Relaxed surfaces of FeCo5 (P-3m1)

Miller indices refer to the conventional cell with roughly a = 4.0 Å, c = 4.9 Å. A slab's termination, or an adsorbate's site, needn't be the most stable one. Unless it was free, the lattice is the bulk crystal's, which may come from another functional.

A (01-12) slab (20 Co and 4 Fe atoms, net moment 47.3 μB), relaxed in RPBE:
24
Lattice="4.0245 0 0 0 8.548 0 0 0 20.2652" pbc="T T F"
Fe 0 0.009 7.04
Co 0 2.846 7.108
Co 2.012 1.455 7.198
Co 2.012 4.237 7.204
Co 0 5.676 7.178
Co 2.012 7.116 7.175
Co 0 1.406 9.061
Co 0 4.236 9.11
Co 2.012 5.719 9.106
Co 0 7.159 9.058
Co 2.012 8.519 9.141
Fe 2.012 2.823 9.166
Co 0 0.008 11.124
Fe 0 5.703 11.1
Co 2.012 1.368 11.207
Co 0 2.808 11.159
Co 2.012 4.291 11.155
Co 2.012 7.12 11.204
Co 0 1.41 13.09
Co 2.012 2.851 13.087
Co 0 4.29 13.061
Co 0 7.072 13.067
Co 2.012 5.681 13.158
Fe 2.012 8.518 13.225

A (01-12) slab with N added as an adsorbate (40 Co, 8 Fe and 1 N atoms, net moment 93.4 μB), relaxed in RPBE with the first 24 atoms held:
49
Lattice="8.049 0 0 0 8.548 0 0 0 20.2652" pbc="T T F"
Fe 0 0.009 5.79
Fe 4.025 0.009 5.79
Co 2.012 1.455 5.948
Co 6.037 1.455 5.948
Co 0 2.846 5.858
Co 4.025 2.846 5.858
Co 0 5.676 5.928
Co 4.025 5.676 5.928
Co 2.012 7.116 5.925
Co 6.037 7.116 5.925
Co 2.012 4.237 5.954
Co 6.037 4.237 5.954
Co 0 1.406 7.811
Co 4.025 1.406 7.811
Co 0 7.159 7.808
Co 4.025 7.159 7.808
Fe 2.012 2.823 7.916
Fe 6.037 2.823 7.916
Co 0 4.236 7.86
Co 4.025 4.236 7.86
Co 2.012 5.719 7.856
Co 6.037 5.719 7.856
Co 2.012 8.519 7.891
Co 6.037 8.519 7.891
Co 0 2.801 9.848
Fe 0 5.695 9.819
Co 0 0.014 9.851
Co 4.025 0.01 9.87
Co 4.025 2.792 9.928
Co 2.011 4.29 9.893
Co 6.038 4.29 9.893
Fe 4.025 5.72 9.861
Co 2.003 1.365 9.98
Co 6.046 1.365 9.98
Co 1.996 7.132 9.98
Co 6.053 7.132 9.98
Co 2.07 2.877 11.83
Co 5.979 2.877 11.83
Co 0 4.268 11.778
Co 4.025 4.293 11.83
Co 4.025 7.126 11.834
Co 4.025 1.349 11.858
Co 0 1.663 11.904
Co 2.058 5.649 11.891
Co 5.991 5.649 11.891
Co 0 6.855 11.894
Fe 1.915 8.524 12.029
Fe 6.134 8.524 12.029
N 0 8.535 12.588

A (01-12) slab with N added as an adsorbate (40 Co, 8 Fe and 1 N atoms, net moment 93.2 μB), relaxed in RPBE with the first 24 atoms held:
49
Lattice="8.049 0 0 0 8.548 0 0 0 20.2652" pbc="T T F"
Fe 0 0.009 5.79
Fe 4.025 0.009 5.79
Co 2.012 1.455 5.948
Co 6.037 1.455 5.948
Co 0 2.846 5.858
Co 4.025 2.846 5.858
Co 0 5.676 5.928
Co 4.025 5.676 5.928
Co 2.012 7.116 5.925
Co 6.037 7.116 5.925
Co 2.012 4.237 5.954
Co 6.037 4.237 5.954
Co 0 1.406 7.811
Co 4.025 1.406 7.811
Co 0 7.159 7.808
Co 4.025 7.159 7.808
Fe 2.012 2.823 7.916
Fe 6.037 2.823 7.916
Co 0 4.236 7.86
Co 4.025 4.236 7.86
Co 2.012 5.719 7.856
Co 6.037 5.719 7.856
Co 2.012 8.519 7.891
Co 6.037 8.519 7.891
Fe 0.001 5.702 9.837
Fe 4.011 5.695 9.844
Co 8.044 0.032 9.875
Co 5.996 1.357 9.94
Co 4.034 2.825 9.927
Co 8.001 2.786 9.922
Co 1.992 4.268 9.864
Co 6.037 4.303 9.897
Co 2.001 7.125 9.91
Co 6.037 7.128 9.947
Co 3.997 8.545 9.871
Co 2.01 1.414 10.014
Co 6.091 2.811 11.802
Co 4.125 4.318 11.819
Co 8.037 4.315 11.801
Co 4.116 7.049 11.804
Co 8.026 7.056 11.797
Co 0.178 1.383 11.902
Co 3.927 1.381 11.881
Co 2.049 5.677 11.87
Co 6.075 5.687 11.913
Fe 6.07 0.024 11.956
Co 2.065 3.169 11.957
Fe 2.048 8.193 12.051
N 2.049 1.429 12.45

A (01-12) slab (40 Co and 8 Fe atoms, net moment 94.6 μB), relaxed in RPBE with the first 24 atoms held:
48
Lattice="8.049 0 0 0 8.548 0 0 0 20.2652" pbc="T T F"
Fe 0 0.009 5.79
Fe 4.025 0.009 5.79
Co 2.012 1.455 5.948
Co 6.037 1.455 5.948
Co 0 2.846 5.858
Co 4.025 2.846 5.858
Co 0 5.676 5.928
Co 4.025 5.676 5.928
Co 2.012 7.116 5.925
Co 6.037 7.116 5.925
Co 2.012 4.237 5.954
Co 6.037 4.237 5.954
Co 0 1.406 7.811
Co 4.025 1.406 7.811
Co 0 7.159 7.808
Co 4.025 7.159 7.808
Fe 2.012 2.823 7.916
Fe 6.037 2.823 7.916
Co 0 4.236 7.86
Co 4.025 4.236 7.86
Co 2.012 5.719 7.856
Co 6.037 5.719 7.856
Co 2.012 8.519 7.891
Co 6.037 8.519 7.891
Fe 4.025 5.703 9.849
Co 0 0.007 9.873
Co 4.025 0.009 9.873
Co 0 2.806 9.911
Co 4.025 2.806 9.909
Co 2.012 4.29 9.906
Co 6.037 4.29 9.906
Fe 0 5.702 9.85
Co 2.011 1.365 9.957
Co 6.038 1.365 9.957
Co 2.012 7.12 9.956
Co 6.037 7.12 9.956
Co 0 1.407 11.843
Co 4.025 1.41 11.843
Co 2.011 2.85 11.841
Co 6.038 2.85 11.841
Co 0 4.287 11.815
Co 4.025 4.29 11.813
Co 0 7.072 11.818
Co 4.025 7.072 11.818
Co 2.01 5.679 11.911
Co 6.039 5.679 11.911
Fe 2.012 8.516 11.982
Fe 6.037 8.516 11.982
